Relaxed structures: I41/amd LuPO4(110) on Pm-3m BaSnO3(100)

3 cells of LuPO4(110) on 5 of BaSnO3(100), with [001] along [011]; the film is strained by +2.5% and −1.4% in the plane and −1.2% along its normal. The learned potential PET-MAD placed the film on the substrate, for up to three pairs of terminations. DFT then relaxed up to 6 Å on each side of the interface, with the rest of the substrate held and the rest of the film rigid, and the same atoms of each slab alone.

The interface (25 Ba, 24 Lu, 171 O, 24 P and 25 Sn atoms), relaxed in r2SCAN+rVV10:
269
Lattice="4.1233 4.1233 0 -12.3698 8.2465 0 0 0 53.76" pbc="T T F"
O -2.065 2.06 7.434
O 2.059 2.06 7.434
O -6.188 6.183 7.434
O -2.065 6.183 7.434
O -6.188 10.307 7.434
Ba -4.122 4.122 7.558
Ba 0.001 4.122 7.558
Ba -12.368 8.245 7.558
Ba -8.245 8.245 7.558
Ba -4.122 8.245 7.558
Sn -2.063 2.059 9.473
O 0 2.06 9.494
Sn 2.061 2.059 9.473
O -2.061 4.122 9.494
O 2.062 4.122 9.494
O -8.246 6.183 9.494
Sn -6.186 6.183 9.473
O -4.123 6.183 9.494
Sn -2.063 6.183 9.473
O 0 6.183 9.494
O -10.308 8.245 9.494
O -6.184 8.245 9.494
O -2.061 8.245 9.494
O -8.247 10.306 9.494
Sn -6.186 10.306 9.473
O -2.063 2.062 11.544
O 2.061 2.062 11.544
O -6.186 6.185 11.544
O -2.063 6.185 11.544
O -6.186 10.309 11.544
Ba -4.126 4.12 11.573
Ba -0.003 4.12 11.573
Ba 4.121 4.12 11.573
Ba -8.249 8.244 11.573
Ba -4.126 8.244 11.573
Sn -2.062 2.062 13.607
O 0 2.062 13.607
Sn 2.062 2.062 13.607
O -6.185 4.123 13.607
O -2.062 4.123 13.607
O 2.062 4.123 13.607
O -8.247 6.185 13.607
Sn -6.185 6.185 13.607
O -4.123 6.185 13.607
Sn -2.062 6.185 13.607
O 0 6.185 13.607
O -10.308 8.246 13.607
O -6.185 8.246 13.607
O -8.246 10.308 13.607
Sn -6.185 10.308 13.607
Ba 0 0 15.668
O -2.062 2.062 15.668
O 2.062 2.062 15.668
Ba -4.123 4.123 15.668
Ba 0 4.123 15.668
O -6.185 6.185 15.668
O -2.062 6.185 15.668
Ba -8.246 8.246 15.668
Ba -4.123 8.246 15.668
O -6.185 10.308 15.668
Sn -2.062 2.062 17.73
O 0 2.062 17.73
Sn 2.062 2.062 17.73
O -6.185 4.123 17.73
O -2.062 4.123 17.73
O 2.062 4.123 17.73
O -8.247 6.185 17.73
Sn -6.185 6.185 17.73
O -4.123 6.185 17.73
Sn -2.062 6.185 17.73
O 0 6.185 17.73
O -10.308 8.246 17.73
O -6.185 8.246 17.73
O -8.246 10.308 17.73
Sn -6.185 10.308 17.73
Ba 0 0 19.792
O -2.062 2.062 19.792
O 2.062 2.062 19.792
Ba -4.123 4.123 19.792
Ba 0 4.123 19.792
O -6.185 6.185 19.792
O -2.062 6.185 19.792
Ba -8.246 8.246 19.792
Ba -4.123 8.246 19.792
O -6.185 10.308 19.792
Sn 2.06 2.068 21.842
O -6.171 4.118 21.814
O 2.051 4.13 21.844
O -8.248 6.206 21.825
Sn -6.185 6.167 21.846
O 0.004 6.185 21.835
O -10.337 8.253 21.83
O -8.243 10.278 21.812
Sn -6.188 10.309 21.841
Sn -2.064 2.064 21.861
O 0.002 2.056 21.88
O -2.068 4.132 21.878
O -4.126 6.195 21.889
Sn -2.051 6.191 21.871
O -6.152 8.226 21.859
Ba -8.249 8.243 23.812
O -2.056 2.112 23.931
Ba -4.08 4.129 23.934
Ba 4.098 4.12 23.92
O -6.325 5.991 23.934
Ba -4.126 8.233 23.891
O -6.192 10.301 23.886
O -10.159 10.395 23.9
Ba -0.016 4.128 23.959
O -2.043 6.234 23.955
O -10.221 8.222 25.52
O -6.27 8.255 25.529
O -4.04 6.206 25.696
O -0.013 6.219 25.656
O -0.074 2.049 25.779
Sn 1.954 1.955 25.912
Sn -6.082 6.29 25.93
Sn -2.107 1.964 25.998
O 2.042 3.992 26.033
Sn -6.159 10.302 25.951
Sn -2.023 6.293 26.073
O -6.183 4.314 26.54
O -2.063 4.113 26.555
O -8.386 5.946 26.584
O -8.028 10.48 26.662
O -9.995 9.411 27.814
O -6.404 7.003 27.863
O -2.701 1.992 28.036
O -1.243 6.068 28.084
O -0.061 0.687 28.247
O -3.899 7.211 28.186
Lu -7.441 5.161 28.59
Lu -1.964 4.02 28.81
P 0.101 6.072 28.83
Lu -8.742 10.955 28.76
P -5.242 7.234 28.868
P -11.064 8.993 28.868
O -10.83 7.555 29.429
O -5.33 8.657 29.487
O 0.026 4.741 29.602
O -3.905 3.235 29.661
O -5.502 6.058 29.805
O 1.591 1.851 29.888
O -8.199 6.81 30.184
O -8.005 9.384 30.171
O -1.171 2.538 30.314
O -2.724 5.429 30.337
O -2.558 8.002 30.346
O 2.797 4.074 30.398
P -8.11 8.094 31.032
Lu -6.034 10.168 31.074
P -1.267 1.268 31.181
Lu 0.801 3.332 31.226
Lu -4.71 4.65 31.225
P -2.639 6.718 31.174
O -9.394 8.045 31.894
O -6.835 8.18 31.903
O 1.546 5.342 31.992
O -3.902 6.646 32.045
O -1.348 6.778 32.014
O -0.026 1.359 32.081
O -4.594 9.416 32.646
O -7.551 10.939 32.634
O 2.254 2.546 32.697
O -3.227 3.911 32.675
O -0.675 4.079 32.665
O -6.157 5.438 32.686
P -1.947 3.991 33.513
P -7.445 5.365 33.513
Lu 0.114 6.053 33.513
Lu -5.384 7.428 33.513
Lu -10.882 8.802 33.513
P -8.819 10.863 33.513
O -2.027 2.72 34.367
O 3.633 3.885 34.371
O -1.865 5.259 34.371
O -7.362 6.633 34.371
O -3.401 8.218 34.367
O -8.899 9.592 34.367
O 0.721 2.034 35.002
O -4.777 3.408 35.002
O 0.886 4.571 34.997
O -4.612 5.946 34.997
O -10.109 7.32 34.997
O -6.151 8.906 35.002
Lu -1.26 1.243 35.857
P 0.801 3.305 35.856
P -4.697 4.679 35.856
Lu -2.634 6.741 35.857
Lu -8.132 8.115 35.857
P -6.071 10.177 35.856
O -0.468 3.218 36.711
O 2.064 3.396 36.719
O -5.966 4.592 36.711
O -3.434 4.77 36.719
O -8.931 6.145 36.719
O -7.34 10.09 36.711
O 0.221 0.467 37.343
O -2.746 2.023 37.335
O -1.154 5.965 37.343
O -6.651 7.339 37.343
O -4.12 7.521 37.335
O -9.618 8.895 37.335
Lu -1.948 3.991 38.198
Lu -7.446 5.366 38.198
P 0.115 6.052 38.198
P -5.383 7.427 38.198
P -10.881 8.801 38.198
Lu -8.82 10.864 38.198
O 1.571 1.823 39.056
O -3.926 3.197 39.056
O 0.035 4.782 39.052
O -5.463 6.156 39.052
O -10.96 7.53 39.052
O -5.301 8.695 39.056
O -1.176 2.51 39.682
O 2.782 4.095 39.687
O -2.715 5.47 39.687
O -8.213 6.844 39.687
O -2.55 8.008 39.682
O -8.048 9.382 39.682
P -1.261 1.243 40.541
Lu 0.802 3.305 40.542
Lu -4.696 4.679 40.542
P -2.635 6.741 40.541
P -8.133 8.115 40.541
Lu -6.07 10.177 40.542
O 0.009 1.311 41.398
O 1.59 5.299 41.394
O -3.908 6.674 41.394
O -1.365 6.809 41.398
O -9.406 8.048 41.394
O -6.863 8.183 41.398
O 2.277 2.538 42.063
O -3.221 3.912 42.063
O -0.674 4.069 42.064
O -6.171 5.443 42.064
O -4.595 9.41 42.063
O -7.546 10.941 42.064
P -1.947 3.991 42.909
P -7.445 5.365 42.909
P -8.819 10.863 42.909
Lu 0.113 6.055 42.955
Lu -5.385 7.429 42.955
Lu -10.883 8.803 42.955
O 3.596 3.9 43.749
O -1.902 5.274 43.749
O -7.4 6.649 43.749
O -1.996 2.707 43.751
O -3.37 8.205 43.751
O -8.868 9.579 43.751
O 0.837 2.01 44.533
O -4.661 3.385 44.533
O 0.761 4.601 44.541
O -4.736 5.976 44.541
O -10.234 7.35 44.541
O -6.035 8.882 44.533
Lu -1.261 1.242 45.201
Lu -2.636 6.739 45.201
Lu -8.133 8.114 45.201
P 0.8 3.304 45.443
P -4.698 4.678 45.443
P -6.072 10.176 45.443
O -0.473 3.028 46.24
O 2.076 3.571 46.237
O -5.97 4.402 46.24
O -3.422 4.945 46.237
O -8.919 6.32 46.237
O -7.345 9.9 46.24

The strained slab of I41/amd LuPO4(110) alone (24 Lu, 96 O and 24 P atoms), relaxed in r2SCAN+rVV10:
144
Lattice="4.1233 4.1233 0 -12.3698 8.2465 0 0 0 32" pbc="T T F"
O 0.221 0.283 6.87
O -2.724 2.199 6.869
O -1.154 5.781 6.87
O -6.651 7.155 6.87
O -4.098 7.697 6.869
O -9.596 9.071 6.869
P 0.123 6.051 7.662
P -5.374 7.426 7.662
P -10.872 8.8 7.662
Lu -1.938 3.99 7.889
Lu -7.436 5.364 7.889
Lu -8.81 10.861 7.889
O 1.469 1.855 8.561
O -4.028 3.229 8.56
O 0.152 4.749 8.559
O -5.345 6.123 8.559
O -10.843 7.497 8.559
O -5.403 8.727 8.56
O -1.195 2.528 9.311
O 2.817 4.076 9.312
O -2.681 5.45 9.312
O -8.179 6.824 9.312
O -2.569 8.026 9.311
O -8.067 9.4 9.311
Lu 0.811 3.302 10.116
Lu -4.687 4.677 10.116
Lu -6.062 10.175 10.116
P -1.251 1.241 10.153
P -2.626 6.739 10.153
P -8.123 8.113 10.153
O 0.026 1.327 10.996
O 1.593 5.279 10.994
O -3.904 6.654 10.994
O -1.348 6.824 10.996
O -9.402 8.028 10.994
O -6.846 8.199 10.996
O 2.283 2.536 11.634
O -3.215 3.911 11.634
O -0.662 4.07 11.632
O -6.16 5.445 11.632
O -4.589 9.408 11.634
O -7.535 10.942 11.632
P -1.938 3.989 12.488
P -7.435 5.364 12.488
Lu 0.123 6.052 12.487
Lu -5.375 7.426 12.487
Lu -10.872 8.8 12.487
P -8.81 10.861 12.488
O -2.017 2.718 13.341
O 3.642 3.883 13.345
O -1.855 5.257 13.345
O -7.353 6.632 13.345
O -3.392 8.216 13.341
O -8.889 9.59 13.341
O 0.73 2.032 13.976
O -4.768 3.406 13.976
O 0.895 4.57 13.971
O -4.602 5.944 13.971
O -10.1 7.319 13.971
O -6.142 8.904 13.976
Lu -1.25 1.241 14.831
P 0.81 3.303 14.83
P -4.688 4.678 14.83
Lu -2.625 6.739 14.831
Lu -8.123 8.114 14.831
P -6.062 10.175 14.83
O -0.459 3.216 15.685
O 2.073 3.394 15.693
O -5.956 4.591 15.685
O -3.424 4.769 15.693
O -8.922 6.143 15.693
O -7.331 10.088 15.685
O 0.23 0.465 16.317
O -2.737 2.021 16.309
O -1.144 5.963 16.317
O -6.642 7.338 16.317
O -4.111 7.519 16.309
O -9.609 8.893 16.309
Lu -1.939 3.99 17.172
Lu -7.436 5.364 17.172
P 0.124 6.051 17.172
P -5.374 7.425 17.172
P -10.871 8.8 17.172
Lu -8.811 10.862 17.172
O 1.581 1.821 18.03
O -3.917 3.196 18.03
O 0.044 4.78 18.026
O -5.453 6.154 18.026
O -10.951 7.529 18.026
O -5.291 8.693 18.03
O -1.166 2.508 18.656
O 2.792 4.094 18.661
O -2.706 5.468 18.661
O -8.204 6.843 18.661
O -2.541 8.006 18.656
O -8.038 9.38 18.656
P -1.251 1.242 19.515
Lu 0.811 3.303 19.516
Lu -4.686 4.677 19.516
P -2.626 6.739 19.515
P -8.123 8.114 19.515
Lu -6.061 10.175 19.516
O 0.019 1.309 20.372
O 1.599 5.298 20.368
O -3.899 6.672 20.368
O -1.356 6.807 20.372
O -9.396 8.047 20.368
O -6.854 8.181 20.372
O 2.286 2.536 21.038
O -3.212 3.91 21.038
O -0.664 4.067 21.038
O -6.162 5.441 21.038
O -4.586 9.408 21.038
O -7.537 10.939 21.038
P -1.938 3.989 21.883
P -7.436 5.363 21.883
Lu 0.122 6.053 21.929
Lu -5.376 7.427 21.929
Lu -10.873 8.802 21.929
P -8.81 10.861 21.883
O -1.986 2.705 22.725
O 3.605 3.898 22.724
O -1.893 5.273 22.724
O -7.39 6.647 22.724
O -3.361 8.203 22.725
O -8.858 9.577 22.725
O 0.846 2.009 23.508
O -4.651 3.383 23.508
O 0.771 4.6 23.515
O -4.727 5.974 23.515
O -10.225 7.349 23.515
O -6.026 8.881 23.508
Lu -1.252 1.24 24.175
Lu -2.626 6.738 24.175
Lu -8.124 8.112 24.175
P 0.809 3.302 24.417
P -4.689 4.676 24.417
P -6.063 10.174 24.417
O -0.463 3.026 25.214
O 2.086 3.569 25.211
O -5.961 4.401 25.214
O -3.412 4.944 25.211
O -8.91 6.318 25.211
O -7.335 9.898 25.214

The interface (25 Ba, 24 Lu, 171 O, 24 P and 25 Sn atoms), relaxed in r2SCAN+rVV10:
269
Lattice="4.1233 4.1233 0 -12.3698 8.2465 0 0 0 53.76" pbc="T T F"
Sn -2.063 2.06 7.202
O -0.001 2.059 7.183
Sn 2.06 2.06 7.202
O -6.182 4.121 7.183
O -2.059 4.122 7.183
O 2.064 4.122 7.183
O -8.248 6.182 7.183
Sn -6.187 6.184 7.202
O -4.124 6.182 7.183
Sn -2.063 6.184 7.202
O -0.001 6.182 7.183
O -10.306 8.245 7.183
O -6.182 8.245 7.183
O -8.248 10.306 7.183
Sn -6.187 10.307 7.202
O -2.062 2.061 9.228
O 2.062 2.061 9.228
Ba -4.125 4.12 9.174
Ba -0.002 4.12 9.174
Ba 4.122 4.12 9.174
O -6.185 6.184 9.228
O -2.062 6.184 9.228
Ba -8.248 8.243 9.174
Ba -4.125 8.243 9.174
O -6.185 10.307 9.228
Sn -2.061 2.06 11.29
O 0.001 2.061 11.284
O -6.183 4.122 11.285
O -2.059 4.122 11.285
O 2.064 4.122 11.285
O -8.246 6.184 11.284
Sn -6.184 6.183 11.29
O -4.123 6.185 11.284
Sn -2.061 6.183 11.29
O 0.001 6.184 11.284
O -10.306 8.245 11.285
O -6.183 8.245 11.285
Sn -10.307 10.306 11.29
O -8.246 10.308 11.284
Sn -6.184 10.306 11.29
Ba 0 0 13.344
O -2.062 2.062 13.344
O 2.062 2.062 13.344
Ba -4.123 4.123 13.344
Ba 0 4.123 13.344
O -6.185 6.185 13.344
O -2.062 6.185 13.344
Ba -8.246 8.246 13.344
Ba -4.123 8.246 13.344
O -6.185 10.308 13.344
Sn -2.062 2.062 15.406
O 0 2.062 15.406
Sn 2.062 2.062 15.406
O -6.185 4.123 15.406
O -2.062 4.123 15.406
O 2.062 4.123 15.406
O -8.247 6.185 15.406
Sn -6.185 6.185 15.406
O -4.123 6.185 15.406
Sn -2.062 6.185 15.406
O 0 6.185 15.406
O -10.308 8.246 15.406
O -6.185 8.246 15.406
O -8.246 10.308 15.406
Sn -6.185 10.308 15.406
Ba 0 0 17.468
O -2.062 2.062 17.468
O 2.062 2.062 17.468
Ba -4.123 4.123 17.468
Ba 0 4.123 17.468
O -6.185 6.185 17.468
O -2.062 6.185 17.468
Ba -8.246 8.246 17.468
Ba -4.123 8.246 17.468
O -6.185 10.308 17.468
Sn -2.062 2.062 19.529
O 0 2.062 19.529
Sn 2.062 2.062 19.529
O -6.185 4.123 19.529
O -2.062 4.123 19.529
O 2.062 4.123 19.529
O -8.247 6.185 19.529
Sn -6.185 6.185 19.529
O -4.123 6.185 19.529
Sn -2.062 6.185 19.529
O 0 6.185 19.529
O -10.308 8.246 19.529
O -6.185 8.246 19.529
O -8.246 10.308 19.529
Sn -6.185 10.308 19.529
O -2.073 2.092 21.555
Ba -4.116 4.1 21.591
Ba -0.011 4.119 21.565
O -6.184 6.185 21.597
O -2.144 6.245 21.625
Ba -4.122 8.247 21.587
Ba -12.359 8.251 21.564
Ba -8.252 8.27 21.59
O -6.1 10.248 21.623
O -10.297 10.28 21.555
O 2.064 4.123 23.477
Sn -2.085 2.043 23.609
O -0.001 2.062 23.584
O -2.093 4.107 23.588
Sn -6.182 6.187 23.632
O -0.034 6.178 23.564
O -10.276 8.263 23.58
Sn -10.285 10.325 23.608
O -8.211 10.315 23.566
Sn -2.08 6.161 23.719
Sn -6.163 10.335 23.715
O -6.176 4.163 23.807
O -8.189 6.177 23.792
O -4.175 6.198 23.792
O -6.188 8.212 23.802
Ba -0.007 0.075 25.537
Ba 0.007 4.038 25.539
O -2.102 1.95 25.601
O 2.101 2.167 25.6
Ba -4.098 3.978 25.714
O -2.004 6.048 25.725
Ba -8.265 8.396 25.714
O -6.235 10.45 25.721
Ba -4.123 8.251 25.774
O -6.171 6.217 26.603
O -1.367 3.122 28.148
O 0.199 6.69 28.136
O -8.386 9.861 28.124
O -5.364 8.277 28.235
O -2.812 8.258 28.228
O -10.94 9.3 28.16
Lu -6.154 6.208 28.692
P -2.641 2.805 28.948
P -9.66 9.613 28.949
P -4.085 8.267 29.062
Lu -0.651 4.921 29.227
Lu -7.523 11.62 29.23
O 1.486 5.602 29.794
O -9.593 8.334 29.846
O -9.657 10.933 29.806
O -2.697 4.078 29.855
O -8.091 5.471 29.87
O -4.203 6.941 29.869
O -5.39 4.733 30.516
O -6.905 7.679 30.518
O -0.024 0.79 30.576
O 0.099 3.377 30.571
O -1.429 6.302 30.587
O -6.742 10.233 30.582
P 0.036 2.085 31.412
Lu 2.098 4.147 31.41
Lu -3.46 5.541 31.381
Lu -8.836 6.873 31.381
P -1.359 7.621 31.398
P -6.814 8.916 31.397
O -1.245 2.003 32.248
O -2.644 7.527 32.236
O -5.531 9.012 32.237
O 1.314 2.17 32.252
O -4.206 3.544 32.261
O -8.092 8.872 32.257
O -1.923 4.753 32.894
O 0.63 4.912 32.895
O -7.427 6.134 32.91
O -4.871 6.283 32.907
O -10.375 7.664 32.89
O -8.805 11.629 32.898
Lu -2.713 2.772 33.751
P -0.65 4.833 33.751
P -6.148 6.207 33.751
Lu -4.087 8.27 33.751
Lu -9.585 9.644 33.751
P -7.522 11.705 33.751
O -0.73 3.562 34.605
O -6.227 4.936 34.605
O -0.568 6.101 34.609
O -6.065 7.476 34.609
O -11.563 8.85 34.609
O -7.602 10.434 34.605
O 2.018 2.876 35.24
O -3.48 4.25 35.24
O 2.183 5.414 35.235
O -3.315 6.788 35.235
O -8.812 8.162 35.235
O -4.854 9.748 35.24
Lu 0.037 2.085 36.094
P 2.098 4.147 36.094
P -3.4 5.521 36.094
P -8.898 6.896 36.094
Lu -1.337 7.583 36.094
Lu -6.835 8.957 36.094
O 0.829 4.06 36.948
O -4.668 5.434 36.948
O -10.166 6.809 36.948
O 3.361 4.238 36.956
O -2.137 5.612 36.956
O -7.634 6.987 36.956
O -3.98 2.684 37.581
O -1.449 2.865 37.573
O -5.354 8.181 37.581
O -2.823 8.363 37.573
O -10.852 9.556 37.581
O -8.321 9.737 37.573
P -2.712 2.771 38.436
Lu -0.651 4.834 38.436
Lu -6.149 6.208 38.436
P -4.086 8.269 38.436
P -9.584 9.643 38.436
Lu -7.523 11.706 38.436
O -2.629 4.04 39.294
O 1.332 5.624 39.29
O -4.166 6.998 39.29
O -9.663 8.373 39.29
O -4.004 9.537 39.294
O -9.501 10.912 39.294
O -0.044 0.814 39.925
O 0.121 3.352 39.92
O -5.376 4.726 39.92
O -1.418 6.312 39.925
O -6.916 7.686 39.925
O -6.751 10.224 39.92
P 0.036 2.085 40.779
Lu 2.099 4.147 40.779
Lu -3.399 5.521 40.779
Lu -8.896 6.896 40.779
P -1.338 7.583 40.779
P -6.836 8.957 40.779
O -1.237 2.018 41.632
O 1.306 2.153 41.636
O -4.191 3.527 41.636
O -2.611 7.516 41.632
O -8.109 8.89 41.632
O -5.566 9.025 41.636
O -1.924 4.754 42.301
O 0.623 4.911 42.302
O -7.422 6.129 42.301
O -4.874 6.285 42.302
O -10.372 7.66 42.302
O -8.796 11.626 42.301
P -0.65 4.833 43.147
P -6.148 6.207 43.147
P -7.522 11.705 43.147
Lu -2.713 2.773 43.193
Lu -4.088 8.271 43.193
Lu -9.586 9.646 43.193
O -0.698 3.549 43.989
O -6.196 4.923 43.989
O -0.605 6.117 43.987
O -6.103 7.491 43.987
O -11.601 8.866 43.987
O -7.571 10.421 43.989
O 2.134 2.852 44.771
O -3.364 4.227 44.771
O 2.058 5.444 44.779
O -3.439 6.818 44.779
O -8.937 8.192 44.779
O -4.738 9.724 44.771
Lu 0.036 2.084 45.439
Lu -1.339 7.582 45.439
Lu -6.836 8.956 45.439
P 2.097 4.146 45.681
P -3.401 5.52 45.681
P -8.899 6.895 45.681
O 0.824 3.87 46.478
O 3.373 4.413 46.475
O -4.673 5.245 46.478
O -2.124 5.787 46.475
O -7.622 7.162 46.475
O -6.048 10.742 46.478
